Relaxed structures from a DFT study of interstitial O at the coincidence interface of Al-terminated θ-CuAl2(001) with TiN(001)

They can include metastable forms and reference structures, such as a clean host or a free molecule. Learned potentials proposed many of the starting structures, and made any amorphous part.

A periodic cell (Al48Cu24N32OTi32), relaxed in r2SCAN with the first 28 atoms held:
137
Lattice="6.0007 6.0007 0 -6.0007 6.0007 0 0 0 23.5933" pbc="T T T"
N 0.002 0.001 19.098
Ti 1.493 1.511 19.114
N -2.999 3.001 19.098
N 0.002 3.002 19.076
N 3.002 3.002 19.098
Ti -4.49 4.511 19.114
Ti -1.49 4.492 19.114
Ti 1.511 4.511 19.114
N -2.999 6.002 19.076
N 0.002 6.002 19.098
N 3.002 6.002 19.076
Ti -1.508 7.493 19.114
Ti 1.493 7.511 19.114
Ti 4.493 7.493 19.114
N 0.002 9.002 19.076
Ti -1.49 10.494 19.114
Cu 0.002 0.001 21.013
Cu -2.999 3.001 21.013
Cu 3.002 3.002 21.013
Cu 0.002 6.002 21.013
Al 0.997 2.007 22.212
Al -0.994 3.996 22.212
Al -3.994 5.007 22.212
Al 2.007 5.007 22.212
Al -2.004 6.997 22.212
Al 3.997 6.997 22.212
Al 0.997 8.007 22.212
Al -0.994 9.998 22.212
Al -0.949 2.048 1.015
Al 0.96 3.963 1.017
Al -2.037 5.047 1.015
Al 3.963 5.049 1.017
Al -3.953 6.968 1.017
Al 2.049 6.968 1.016
Al -0.949 8.049 1.016
Al 0.961 9.963 1.02
Cu 0.007 0.009 2.226
Cu -2.99 3.007 2.226
Cu 3.009 3.01 2.221
Cu 0.007 6.009 2.222
Al 0.974 2.045 3.416
Al -0.954 3.977 3.416
Al -3.956 5.044 3.414
Al 2.044 5.044 3.408
Al -2.031 6.974 3.41
Al 3.972 6.975 3.418
Al 0.973 8.046 3.411
Al -0.952 9.977 3.413
Cu 0.012 0.013 4.631
Cu -2.99 3.013 4.632
Cu 3.01 3.014 4.623
Cu 0.013 6.013 4.623
Al -0.945 2.057 5.835
Al 0.964 3.968 5.825
Al -2.032 5.053 5.827
Al 3.975 5.055 5.82
Al -3.945 6.972 5.828
Al 2.058 6.974 5.82
Al -0.935 8.068 5.805
Al 0.976 9.982 5.835
Cu 3.011 3.028 7.041
Cu 0.027 6.012 7.04
Cu 0.009 0.015 7.059
Cu -2.989 3.009 7.059
Al -2.031 6.971 8.104
Al 0.964 2.06 8.192
Al -0.941 3.966 8.19
Al -3.936 5.068 8.187
Al 2.067 5.067 8.175
Al 3.952 6.954 8.167
Al 0.951 8.065 8.167
Al -0.938 9.957 8.17
Cu 2.992 3.014 9.538
Cu 0.009 5.997 9.537
Cu 5.987 5.999 9.567
Cu 2.993 8.991 9.567
Al 1.09 10.098 10.619
Al -1.706 4.676 10.722
Al -4.333 7.303 10.726
Al -1.421 1.584 10.774
Al 1.357 4.361 10.753
Al 4.336 4.613 10.762
Al 1.594 7.353 10.766
Al -1.458 7.549 10.769
O -2.838 6.169 10.931
N -1.521 4.509 12.691
N 1.484 4.489 12.722
N 4.478 4.497 12.736
N -4.495 7.485 12.694
N 1.492 7.483 12.739
N 4.495 7.502 12.733
N 1.485 10.489 12.662
N -1.495 7.511 12.755
Ti 2.97 9.03 12.826
Ti 0.024 11.974 12.825
Ti -0.017 2.992 12.854
Ti 2.988 2.99 12.858
Ti -3.029 5.972 12.931
Ti -0.016 5.991 12.857
Ti 2.994 5.999 12.852
Ti -0.004 9.004 12.867
Ti 1.482 1.505 14.879
N -0.007 2.995 14.888
N 2.996 2.998 14.903
Ti -1.498 4.487 14.879
Ti 1.49 4.495 14.861
Ti 4.484 4.507 14.868
N -3.006 5.998 14.93
N -0.005 5.999 14.903
N 2.994 5.997 14.894
N 5.993 5.997 14.889
Ti -1.489 7.515 14.894
Ti 1.502 7.487 14.871
Ti 4.496 7.499 14.863
N -0.006 8.998 14.905
N 2.995 8.996 14.889
Ti 1.48 10.485 14.873
N 1.495 1.502 17.039
Ti -3.004 3.003 17.009
Ti -0.004 2.997 16.993
N -4.501 4.501 17.038
N -1.5 4.497 17.039
N 1.501 4.502 17.035
N 4.501 4.5 17.037
Ti -5.998 5.998 17.007
Ti -3 6 16.992
Ti -0.006 6 17.008
Ti 3.002 6.002 16.999
N -1.502 7.499 17.044
N 1.498 7.503 17.036
N 4.498 7.498 17.033
Ti -3.001 8.996 17.006
Ti 0.002 9.002 17
Cu 0.003 0.004 23.42
Cu -2.998 3.005 23.42
Cu 3.003 3.006 23.418
Cu 0.004 6.004 23.418

A periodic cell (Al48Cu24N32OTi32), relaxed in r2SCAN with the first 28 atoms held:
137
Lattice="6.0007 6.0007 0 -6.0007 6.0007 0 0 0 23.5933" pbc="T T T"
N 0.002 0.001 19.098
Ti 1.493 1.511 19.114
N -2.999 3.001 19.098
N 0.002 3.002 19.076
N 3.002 3.002 19.098
Ti -4.49 4.511 19.114
Ti -1.49 4.492 19.114
Ti 1.511 4.511 19.114
N -2.999 6.002 19.076
N 0.002 6.002 19.098
N 3.002 6.002 19.076
Ti -1.508 7.493 19.114
Ti 1.493 7.511 19.114
Ti 4.493 7.493 19.114
N 0.002 9.002 19.076
Ti -1.49 10.494 19.114
Cu 0.002 0.001 21.013
Cu -2.999 3.001 21.013
Cu 3.002 3.002 21.013
Cu 0.002 6.002 21.013
Al 0.997 2.007 22.212
Al -0.994 3.996 22.212
Al -3.994 5.007 22.212
Al 2.007 5.007 22.212
Al -2.004 6.997 22.212
Al 3.997 6.997 22.212
Al 0.997 8.007 22.212
Al -0.994 9.998 22.212
Al -0.952 2.04 1.008
Al 0.955 3.954 1.004
Al -2.042 5.042 1
Al 3.96 5.041 1.008
Al -3.953 6.957 1
Al 2.047 6.958 1.006
Al -0.951 8.042 1.006
Al 0.953 9.952 1.003
Cu -2.999 2.998 2.204
Cu -5.995 5.995 2.208
Cu 0.002 5.996 2.205
Cu -2.997 8.995 2.208
Al 0.968 2.026 3.391
Al -0.964 3.961 3.385
Al -3.961 5.029 3.391
Al 2.046 5.033 3.396
Al -2.035 6.958 3.388
Al 3.961 6.952 3.393
Al 0.963 8.033 3.396
Al -0.961 9.961 3.399
Cu -2.999 3.003 4.598
Cu -5.985 5.989 4.606
Cu -0.011 5.995 4.599
Cu -2.996 8.978 4.606
Al -0.952 2.034 5.759
Al 0.959 3.945 5.758
Al -2.044 5.035 5.808
Al 3.979 5.013 5.791
Al 2.05 6.946 5.757
Al -3.959 6.952 5.815
Al -0.956 8.037 5.811
Al 0.958 9.951 5.808
Cu -0.002 6.001 7.025
Cu -2.988 8.994 7.039
Cu 2.993 8.996 7.026
Cu -0.001 11.983 7.039
Al -3.956 5.043 8.146
Al -2.055 6.944 8.146
Al 0.957 8.034 8.137
Al 0.953 2.036 8.164
Al -0.965 3.957 8.165
Al 1.807 4.835 8.167
Al 4.152 7.181 8.164
Al -0.878 9.873 8.213
O 3.042 5.946 8.719
Cu -3.009 3.038 9.574
Cu -5.965 5.999 9.577
Cu -0.054 5.994 9.575
Cu -3.015 8.952 9.575
Al 3.795 5.194 10.211
Al -1.298 1.735 10.781
Al 1.256 4.291 10.783
Al -1.642 4.629 10.802
Al -4.419 7.407 10.811
Al -1.474 7.543 10.789
Al 1.456 7.53 10.789
Al 1.448 10.463 10.79
N -1.504 1.511 12.74
N 1.48 4.497 12.741
N 1.497 7.496 12.746
Ti 3.045 3.062 12.836
N -1.516 4.509 12.767
N 4.497 4.497 12.783
Ti 3.026 5.968 12.816
Ti 5.931 5.95 12.837
N -4.501 7.494 12.772
N -1.511 7.508 12.753
N 1.486 10.503 12.754
Ti 0.008 2.983 12.877
Ti -3.022 6.015 12.877
Ti 0.001 6.01 12.856
Ti -0.051 9.043 12.86
Ti 2.986 8.989 12.855
Ti -1.507 1.511 14.873
Ti 1.497 1.499 14.882
N -0.005 3.001 14.915
N 2.993 3.002 14.89
Ti -1.508 4.502 14.879
Ti 1.484 4.502 14.874
Ti 4.483 4.511 14.921
N -3.006 6.001 14.911
N -0.005 6.002 14.899
N 2.994 6.001 14.893
N 5.995 6.003 14.89
Ti -1.504 7.498 14.878
Ti 1.502 7.493 14.873
N -0.002 8.998 14.892
N 2.994 9.002 14.898
Ti 1.499 10.5 14.878
N 1.496 1.503 17.041
Ti 0.004 2.996 17.005
Ti 3.001 3.002 17.01
N -4.501 4.502 17.041
N -1.5 4.5 17.041
N 1.502 4.503 17.04
Ti -3.006 6.005 17.004
Ti 0.001 6.003 17.007
Ti 3.004 5.998 17.005
Ti 5.998 5.999 17.01
N -1.502 7.501 17.041
N 1.497 7.504 17.038
N 4.497 7.498 17.04
Ti -0.002 9.003 17.005
Ti 2.997 8.999 17.007
N -1.5 10.501 17.053
Cu 0.001 0 23.411
Cu -3 3.001 23.41
Cu 3.002 3.002 23.411
Cu 0.002 6.001 23.409

A slab (Al48Cu24N32OTi32), relaxed in r2SCAN with the first 28 atoms held:
137
Lattice="6.0007 6.0007 0 -6.0007 6.0007 0 0 0 34.26" pbc="T T F"
N 0.001 3.001 12.831
N -2.999 6.002 12.831
N 3.002 6.001 12.831
N 0.001 9.002 12.831
N 0.001 0.001 12.852
Ti 1.492 1.51 12.868
N -2.999 3.001 12.852
N 3.002 3.001 12.852
Ti -4.491 4.51 12.868
Ti -1.49 4.492 12.868
Ti 1.51 4.51 12.868
N 0.001 6.001 12.852
Ti -1.508 7.493 12.868
Ti 1.492 7.511 12.868
Ti 4.493 7.492 12.868
Ti -1.49 10.493 12.868
Cu 0.001 0.001 14.768
Cu -2.999 3.001 14.768
Cu 3.002 3.001 14.768
Cu 0.001 6.001 14.768
Al 0.996 2.006 15.966
Al -0.994 3.996 15.966
Al -3.994 5.006 15.966
Al 2.007 5.006 15.966
Al -2.004 6.997 15.966
Al 3.997 6.996 15.966
Al 0.996 8.007 15.966
Al -0.994 9.997 15.966
N -1.499 1.501 6.492
N 1.501 1.501 6.493
N -4.499 4.501 6.492
N -1.499 4.501 6.493
N 1.501 4.501 6.492
N 4.502 4.501 6.493
N -1.499 7.502 6.492
N 1.501 7.502 6.493
Ti 0.001 0.001 6.655
Ti -2.999 3.001 6.655
Ti 0.001 3.001 6.654
Ti 3.002 3.001 6.655
Ti -2.999 6.001 6.654
Ti 0.001 6.001 6.655
Ti 3.001 6.001 6.654
Ti 0.001 9.002 6.654
N 0.001 0.001 8.643
N -2.999 3.001 8.643
N 0.001 3.001 8.63
N 3.002 3.001 8.643
N -2.999 6.001 8.63
N 0.001 6.001 8.643
N 3.001 6.001 8.63
N 0.001 9.002 8.63
Ti -1.499 1.5 8.662
Ti 1.501 1.501 8.662
Ti -4.499 4.502 8.662
Ti -1.499 4.501 8.662
Ti 1.502 4.502 8.662
Ti -1.499 7.501 8.662
Ti 1.501 7.503 8.662
Ti -1.498 10.501 8.662
Ti 0.001 3.001 10.745
Ti -2.999 6.002 10.745
Ti 3.001 6.001 10.745
Ti 0.001 9.002 10.745
Ti 0.001 0.001 10.751
N 1.5 1.502 10.802
Ti -2.999 3 10.752
Ti 3.001 3.002 10.752
N -4.498 4.503 10.803
N -1.498 4.5 10.803
N 1.503 4.503 10.802
Ti 0.002 6.001 10.751
N -1.501 7.5 10.803
N 1.5 7.503 10.802
N 4.5 7.5 10.803
N -1.497 10.5 10.802
Cu 0.001 0 17.178
Cu -2.999 2.999 17.178
Cu 0.001 6.001 17.17
Cu -2.999 9.001 17.168
Al 0.954 3.956 18.346
Al -0.95 2.046 18.361
Al -2.044 5.04 18.353
Al 3.958 5.043 18.353
Al -3.958 6.958 18.352
Al 2.048 6.957 18.352
Al -0.953 8.046 18.351
Al 0.954 9.954 18.364
Cu -2.997 2.996 19.578
Cu 0 5.999 19.559
Cu 5.999 6.001 19.577
Cu -3.001 8.999 19.558
Al 0.958 2.034 20.741
Al -0.963 3.957 20.743
Al 2.039 5.036 20.722
Al -2.043 6.958 20.723
Al 0.963 8.042 20.741
Al -0.958 9.961 20.74
Al -3.968 5.029 20.76
Al 3.961 6.96 20.757
Cu 2.998 2.998 21.935
Cu 0 5.997 21.936
Cu 5.999 5.998 21.975
Cu 3 8.997 21.976
Al 0.94 3.938 23.109
Al 3.965 5.043 23.138
Al -3.962 6.938 23.147
Al 2.046 6.964 23.143
Al -0.952 8.049 23.119
Al -0.989 2.01 23.187
Al -2.062 5.034 23.151
Al 0.978 9.975 23.185
Cu 2.991 2.999 24.307
Cu -0.001 5.99 24.311
Cu 2.988 8.993 24.408
Cu -0.005 11.986 24.404
Al -2.074 6.927 25.449
Al 0.937 2.04 25.476
Al -0.958 3.937 25.48
Al 2.067 5.063 25.458
Al 0.93 8.031 25.493
Al -0.967 9.93 25.489
Al -3.969 5.029 25.617
Al 3.962 6.959 25.581
Cu 2.983 2.983 26.725
Cu -0.016 5.985 26.731
Cu 2.945 9.008 26.93
Cu 0.01 11.946 26.924
Al 0.989 3.987 27.745
Al 0.614 9.615 27.747
Al -0.864 2.135 27.764
Al -1.978 5.001 27.79
Al 3.882 5.015 27.757
Al 2.032 6.867 27.753
Al -4.006 7.031 27.791
Al -1.291 7.715 27.977
O -2.562 6.445 28.739

A slab (Al48Cu24N32OTi32), relaxed in r2SCAN with the first 28 atoms held:
137
Lattice="6.0007 6.0007 0 -6.0007 6.0007 0 0 0 34.26" pbc="T T F"
N 0.001 3.001 12.831
N -2.999 6.002 12.831
N 3.002 6.001 12.831
N 0.001 9.002 12.831
N 0.001 0.001 12.852
Ti 1.492 1.51 12.868
N -2.999 3.001 12.852
N 3.002 3.001 12.852
Ti -4.491 4.51 12.868
Ti -1.49 4.492 12.868
Ti 1.51 4.51 12.868
N 0.001 6.001 12.852
Ti -1.508 7.493 12.868
Ti 1.492 7.511 12.868
Ti 4.493 7.492 12.868
Ti -1.49 10.493 12.868
Cu 0.001 0.001 14.768
Cu -2.999 3.001 14.768
Cu 3.002 3.001 14.768
Cu 0.001 6.001 14.768
Al 0.996 2.006 15.966
Al -0.994 3.996 15.966
Al -3.994 5.006 15.966
Al 2.007 5.006 15.966
Al -2.004 6.997 15.966
Al 3.997 6.996 15.966
Al 0.996 8.007 15.966
Al -0.994 9.997 15.966
N -1.499 1.501 6.492
N 1.501 1.501 6.494
N -4.499 4.501 6.492
N -1.499 4.501 6.494
N 1.502 4.501 6.492
N 4.502 4.501 6.493
N -1.499 7.502 6.492
N 1.501 7.502 6.494
Ti 0.001 0.001 6.655
Ti -2.999 3.001 6.655
Ti 0.001 3.001 6.654
Ti 3.002 3.001 6.655
Ti -2.999 6.001 6.654
Ti 0.001 6.001 6.655
Ti 3.002 6.001 6.654
Ti 0.001 9.002 6.654
N 0.001 0.001 8.643
N -2.999 3.001 8.643
N 0.001 3.001 8.63
N 3.002 3.001 8.643
N -2.999 6.001 8.63
N 0.001 6.001 8.643
N 3.002 6.001 8.63
N 0.001 9.002 8.63
Ti -1.499 1.5 8.662
Ti 1.501 1.501 8.662
Ti -4.499 4.502 8.662
Ti -1.499 4.501 8.662
Ti 1.502 4.502 8.662
Ti -1.499 7.501 8.662
Ti 1.501 7.502 8.662
Ti -1.498 10.501 8.662
Ti 0.001 3.001 10.745
Ti -2.999 6.002 10.745
Ti 3.002 6.001 10.745
Ti 0.001 9.002 10.745
Ti 0.001 0.001 10.751
N 1.5 1.502 10.803
Ti -2.999 3 10.752
Ti 3.001 3.002 10.752
N -4.498 4.503 10.803
N -1.498 4.5 10.803
N 1.503 4.503 10.803
Ti 0.002 6.001 10.751
N -1.501 7.5 10.803
N 1.5 7.503 10.803
N 4.5 7.5 10.803
N -1.497 10.5 10.802
Cu -2.999 3.001 17.173
Cu -5.999 6.001 17.174
Cu 0.001 6.001 17.174
Cu -2.998 9.001 17.172
Al -0.951 2.045 18.352
Al 0.954 3.956 18.352
Al -2.042 5.042 18.354
Al 3.957 5.044 18.352
Al -3.956 6.961 18.353
Al 2.047 6.958 18.353
Al -0.951 8.048 18.357
Al 0.955 9.956 18.357
Cu 0.001 0.001 19.567
Cu -2.997 3 19.567
Cu 3.001 3.002 19.567
Cu 0.002 6.001 19.568
Al 0.961 2.04 20.742
Al -0.958 3.961 20.744
Al -3.962 5.037 20.739
Al 2.04 5.039 20.736
Al -2.036 6.966 20.74
Al 3.964 6.963 20.736
Al 0.963 8.041 20.742
Al -0.96 9.963 20.741
Cu 0 0.001 21.953
Cu -2.999 2.999 21.954
Cu 3.001 3.002 21.953
Cu 0.004 6.002 21.954
Al -0.96 2.041 23.141
Al 0.963 3.962 23.141
Al -2.045 5.047 23.147
Al 3.962 5.041 23.139
Al -3.952 6.955 23.145
Al 2.041 6.963 23.142
Al -0.962 8.04 23.147
Al 0.965 9.963 23.146
Cu 0.001 0.002 24.351
Cu -2.996 2.999 24.355
Cu 3 3.003 24.353
Cu 0.003 6 24.354
Al 0.958 2.044 25.512
Al -0.954 3.957 25.512
Al -3.933 5.065 25.513
Al 2.056 5.052 25.51
Al -2.064 6.937 25.515
Al 3.949 6.948 25.509
Al 0.956 8.046 25.508
Al -0.951 9.955 25.503
Cu -2.997 3.014 26.816
Cu -5.984 6.005 26.811
Cu -0.012 5.999 26.815
Cu -3.003 8.987 26.813
Al 3.932 5.072 27.746
Al 2.085 6.917 27.745
Al -0.905 8.097 27.73
Al 0.905 9.908 27.729
Al -0.924 2.075 27.754
Al 0.926 3.926 27.754
Al -2.008 5.009 27.841
Al -3.994 6.996 27.845
O -3.004 5.998 28.862

A slab (Al48Cu24N32OTi32), relaxed in r2SCAN with the first 28 atoms held:
137
Lattice="6.0007 6.0007 0 -6.0007 6.0007 0 0 0 34.26" pbc="T T F"
N 0.001 3.001 12.831
N -2.999 6.002 12.831
N 3.002 6.001 12.831
N 0.001 9.002 12.831
N 0.001 0.001 12.852
Ti 1.492 1.51 12.868
N -2.999 3.001 12.852
N 3.002 3.001 12.852
Ti -4.491 4.51 12.868
Ti -1.49 4.492 12.868
Ti 1.51 4.51 12.868
N 0.001 6.001 12.852
Ti -1.508 7.493 12.868
Ti 1.492 7.511 12.868
Ti 4.493 7.492 12.868
Ti -1.49 10.493 12.868
Cu 0.001 0.001 14.768
Cu -2.999 3.001 14.768
Cu 3.002 3.001 14.768
Cu 0.001 6.001 14.768
Al 0.996 2.006 15.966
Al -0.994 3.996 15.966
Al -3.994 5.006 15.966
Al 2.007 5.006 15.966
Al -2.004 6.997 15.966
Al 3.997 6.996 15.966
Al 0.996 8.007 15.966
Al -0.994 9.997 15.966
O 0 0 4.392
Ti 0.001 0.001 6.023
N -1.514 1.514 6.538
N 1.516 1.515 6.538
N -4.485 4.488 6.538
N -1.503 4.497 6.498
N 1.506 4.497 6.499
N 4.487 4.488 6.538
N -1.504 7.506 6.499
N 1.505 7.506 6.498
Ti -3 3.001 6.647
Ti 3.001 3.001 6.648
Ti 0 3.006 6.652
Ti -2.993 6.001 6.653
Ti 0.001 6.002 6.655
Ti 2.995 6.002 6.653
Ti 0.002 8.996 6.652
N -2.999 3.001 8.628
N 0.001 2.999 8.627
N 3.001 3.001 8.628
N -3 6.001 8.627
N 0.001 6.001 8.64
N 3.002 6.002 8.627
N 0.001 9.004 8.627
N 0.001 0.001 8.677
Ti -1.45 1.452 8.656
Ti 1.451 1.452 8.656
Ti -4.549 4.55 8.656
Ti -1.506 4.491 8.657
Ti 1.509 4.492 8.658
Ti -1.507 7.511 8.658
Ti 1.508 7.512 8.657
Ti -1.449 10.551 8.656
Ti 0 3.002 10.732
Ti -2.998 6 10.733
Ti 0.001 6.001 10.744
Ti 3 6.003 10.733
Ti 0.003 9.001 10.732
Ti 0.001 0.001 10.818
N 1.499 1.501 10.801
Ti -2.999 3.001 10.76
Ti 3.001 3.001 10.758
N -4.499 4.505 10.802
N -1.498 4.5 10.803
N 1.504 4.502 10.803
N -1.502 7.5 10.803
N 1.5 7.503 10.803
N 4.501 7.498 10.802
N -1.497 10.502 10.801
Cu 0.002 0.001 17.172
Cu -2.999 3.001 17.173
Cu 3.001 3.001 17.172
Cu 0.002 6.002 17.173
Al 3.956 5.046 18.35
Al -0.951 2.047 18.351
Al 0.955 3.957 18.352
Al -2.044 5.045 18.351
Al -3.953 6.958 18.35
Al 2.047 6.958 18.352
Al -0.952 8.046 18.352
Al 0.953 9.957 18.351
Cu 0.001 0.001 19.567
Cu -2.999 3.002 19.567
Cu 3.002 3.002 19.566
Cu 0.001 6.002 19.567
Al 0.962 2.04 20.738
Al -0.96 3.963 20.739
Al -3.96 5.041 20.737
Al 2.04 5.04 20.737
Al -2.039 6.964 20.737
Al 3.962 6.964 20.737
Al 0.962 8.041 20.739
Al -0.96 9.964 20.739
Cu 0.001 0.002 21.952
Cu -3 3.002 21.952
Cu 3.001 3.002 21.951
Cu 0.001 6.002 21.952
Al -0.961 2.041 23.143
Al 0.961 3.962 23.142
Al -2.038 5.041 23.142
Al 3.962 5.042 23.141
Al -3.96 6.963 23.141
Al 2.04 6.964 23.143
Al -0.96 8.043 23.142
Al 0.962 9.964 23.143
Cu 3.001 3.002 24.349
Cu 0.001 0.002 24.351
Cu -3 3.003 24.351
Cu 0.001 6.003 24.35
Al 0.948 2.054 25.509
Al -0.947 3.953 25.51
Al -3.947 5.054 25.509
Al 2.054 5.054 25.508
Al -2.053 6.952 25.508
Al 3.948 6.952 25.51
Al 0.948 8.053 25.51
Al -0.947 9.953 25.51
Cu 0 0.003 26.813
Cu -3 3.003 26.814
Cu 3.001 3.003 26.81
Cu 0 6.003 26.812
Al -0.917 2.085 27.745
Al 0.921 3.924 27.745
Al -2.08 5.084 27.748
Al 3.921 5.083 27.748
Al -3.92 6.924 27.748
Al 2.08 6.923 27.748
Al -0.92 8.083 27.745
Al 0.918 9.922 27.745

A slab (Al48Cu24N32OTi32), relaxed in r2SCAN with the first 28 atoms held:
137
Lattice="6.0007 6.0007 0 -6.0007 6.0007 0 0 0 34.26" pbc="T T F"
N 0.001 3.001 12.831
N -2.999 6.002 12.831
N 3.002 6.001 12.831
N 0.001 9.002 12.831
N 0.001 0.001 12.852
Ti 1.492 1.51 12.868
N -2.999 3.001 12.852
N 3.002 3.001 12.852
Ti -4.491 4.51 12.868
Ti -1.49 4.492 12.868
Ti 1.51 4.51 12.868
N 0.001 6.001 12.852
Ti -1.508 7.493 12.868
Ti 1.492 7.511 12.868
Ti 4.493 7.492 12.868
Ti -1.49 10.493 12.868
Cu 0.001 0.001 14.768
Cu -2.999 3.001 14.768
Cu 3.002 3.001 14.768
Cu 0.001 6.001 14.768
Al 0.996 2.006 15.966
Al -0.994 3.996 15.966
Al -3.994 5.006 15.966
Al 2.007 5.006 15.966
Al -2.004 6.997 15.966
Al 3.997 6.996 15.966
Al 0.996 8.007 15.966
Al -0.994 9.997 15.966
O -2.999 6.002 4.383
Ti -2.999 6.001 6.015
N -1.494 1.505 6.499
N 1.487 1.514 6.529
N -1.484 4.488 6.529
N 1.498 4.496 6.499
N -1.484 7.515 6.529
N 1.497 7.506 6.501
N -1.494 10.497 6.501
N 1.488 10.488 6.529
Ti -0.001 0.001 6.649
Ti -2.998 2.999 6.649
Ti 0.002 3.001 6.645
Ti 3.001 3.003 6.649
Ti 0.004 6 6.649
Ti 0.002 9.002 6.647
Ti 3.002 6.001 6.651
N -2.998 3.003 8.636
N 0.002 3.001 8.615
Ti -1.547 4.548 8.649
Ti -4.449 4.551 8.65
N -5.998 6.002 8.636
N 0.001 6.001 8.636
N 3.002 6.001 8.625
Ti -4.451 7.454 8.649
Ti -1.549 7.452 8.65
N -2.999 9 8.636
N 0.002 9.002 8.616
Ti -1.492 1.509 8.655
Ti 1.495 4.493 8.656
N -2.999 6.001 8.655
Ti 1.495 7.51 8.656
Ti -1.492 10.493 8.656
Ti 0.002 0.002 10.739
Ti -2.997 3.002 10.739
Ti 0.001 3.001 10.749
Ti 3 3 10.739
Ti 0.001 6 10.739
Ti 3.002 6.001 10.741
Ti 0.002 9.002 10.747
N -1.5 1.499 10.801
N 1.501 1.501 10.799
N -4.497 4.505 10.799
N -1.498 4.501 10.799
N 1.503 4.503 10.802
Ti -2.999 6.001 10.801
N -1.501 7.498 10.799
N 1.499 7.503 10.801
N -1.496 10.5 10.801
Cu 0.001 0.001 17.172
Cu -2.999 3.001 17.172
Cu 3.002 3.001 17.172
Cu 0.002 6.001 17.172
Al -0.952 2.046 18.352
Al 0.954 3.956 18.352
Al -2.045 5.045 18.352
Al 3.956 5.045 18.351
Al -3.954 6.957 18.352
Al 2.047 6.957 18.351
Al -0.951 8.047 18.352
Al 0.953 9.957 18.352
Cu 0.001 0.001 19.567
Cu -2.999 3.001 19.567
Cu 3.001 3.001 19.567
Cu 0.001 6.001 19.568
Al 0.962 2.04 20.739
Al -0.96 3.963 20.74
Al -3.961 5.04 20.736
Al 2.04 5.04 20.737
Al -2.038 6.964 20.737
Al 3.962 6.963 20.737
Al 0.962 8.04 20.739
Al -0.96 9.964 20.739
Cu 0.001 0.001 21.952
Cu -2.999 3.002 21.952
Cu 3.001 3.001 21.951
Cu 0.001 6.002 21.952
Al -0.96 2.041 23.143
Al 0.962 3.962 23.143
Al -2.038 5.041 23.143
Al 3.962 5.041 23.142
Al -3.96 6.962 23.141
Al 2.04 6.963 23.142
Al -0.96 8.042 23.142
Al 0.962 9.962 23.142
Cu 0.001 0.001 24.349
Cu 3.001 3.001 24.35
Cu -3 3.001 24.351
Cu 0.001 6.002 24.351
Al 0.948 2.052 25.509
Al -0.947 3.951 25.512
Al -3.946 5.053 25.508
Al 2.054 5.053 25.509
Al -2.052 6.95 25.508
Al 3.949 6.95 25.509
Al 0.949 8.052 25.512
Al -0.947 9.951 25.509
Cu 0.001 0.001 26.81
Cu -3 3.001 26.813
Cu 3.001 3.001 26.811
Cu 0.001 6.002 26.812
Al -0.918 2.081 27.746
Al 0.92 3.92 27.745
Al -2.081 5.084 27.748
Al 3.925 5.079 27.749
Al -3.921 6.923 27.748
Al 2.084 6.918 27.748
Al -0.919 8.083 27.746
Al 0.919 9.922 27.745
